Relaxed structures: Cd3F2Br2Cl2

A uniaxial stress strained Cd3F2Br2Cl2 along [001]. Positive strain is tensile. Indices refer to the conventional cell of the ordered crystal (Fmmm). The atoms and the rest of the lattice relaxed, so that the only stress is the imposed one.

Cd3F2Br2Cl2 (Fmmm), relaxed in PBE (VASP):
{"group": "Fmmm", "cell": {"a": 8.621, "b": 10.791, "c": 11.582}, "sites": [["Br", "8h", 0, 0.2464, 0.5], ["Cd", "4b", 0, 0, 0.5], ["Cd", "8c", 0, 0.25, 0.25], ["Cl", "8i", 0, 0, 0.2774], ["F", "8f", 0.25, 0.25, 0.25]]}

Cd3F2Br2Cl2 (Fmmm), -1% uniaxial strain along [001], relaxed in PBE (VASP):
{"group": "Fmmm", "cell": {"a": 8.627, "b": 10.841, "c": 11.466}, "sites": [["Br", "8h", 0, 0.246, 0.5], ["Cd", "4b", 0, 0, 0.5], ["Cd", "8c", 0, 0.25, 0.25], ["Cl", "8i", 0, 0, 0.2761], ["F", "8f", 0.25, 0.25, 0.25]]}

Cd3F2Br2Cl2 (Fmmm), -0.5% uniaxial strain along [001], relaxed in PBE (VASP):
{"group": "Fmmm", "cell": {"a": 8.624, "b": 10.816, "c": 11.524}, "sites": [["Br", "8h", 0, 0.2462, 0.5], ["Cd", "4b", 0, 0, 0.5], ["Cd", "8c", 0, 0.25, 0.25], ["Cl", "8i", 0, 0, 0.2768], ["F", "8f", 0.25, 0.25, 0.25]]}

Cd3F2Br2Cl2 (Fmmm), +0.5% uniaxial strain along [001], relaxed in PBE (VASP):
{"group": "Fmmm", "cell": {"a": 8.619, "b": 10.766, "c": 11.64}, "sites": [["Br", "8h", 0, 0.2466, 0.5], ["Cd", "4b", 0, 0, 0.5], ["Cd", "8c", 0, 0.25, 0.25], ["Cl", "8i", 0, 0, 0.2781], ["F", "8f", 0.25, 0.25, 0.25]]}

Cd3F2Br2Cl2 (Fmmm), +1% uniaxial strain along [001], relaxed in PBE (VASP):
{"group": "Fmmm", "cell": {"a": 8.615, "b": 10.741, "c": 11.698}, "sites": [["Br", "8h", 0, 0.2468, 0.5], ["Cd", "4b", 0, 0, 0.5], ["Cd", "8c", 0, 0.25, 0.25], ["Cl", "8i", 0, 0, 0.2788], ["F", "8f", 0.25, 0.25, 0.25]]}

Cd3F2Br2Cl2 (Fmmm), +1% uniaxial strain along [001], other dimensions held, relaxed in PBE (VASP):
{"group": "Fmmm", "cell": {"a": 8.621, "b": 10.791, "c": 11.698}, "sites": [["Br", "8h", 0, 0.2459, 0.5], ["Cd", "4b", 0, 0, 0.5], ["Cd", "8c", 0, 0.25, 0.25], ["Cl", "8i", 0, 0, 0.2788], ["F", "8f", 0.25, 0.25, 0.25]]}
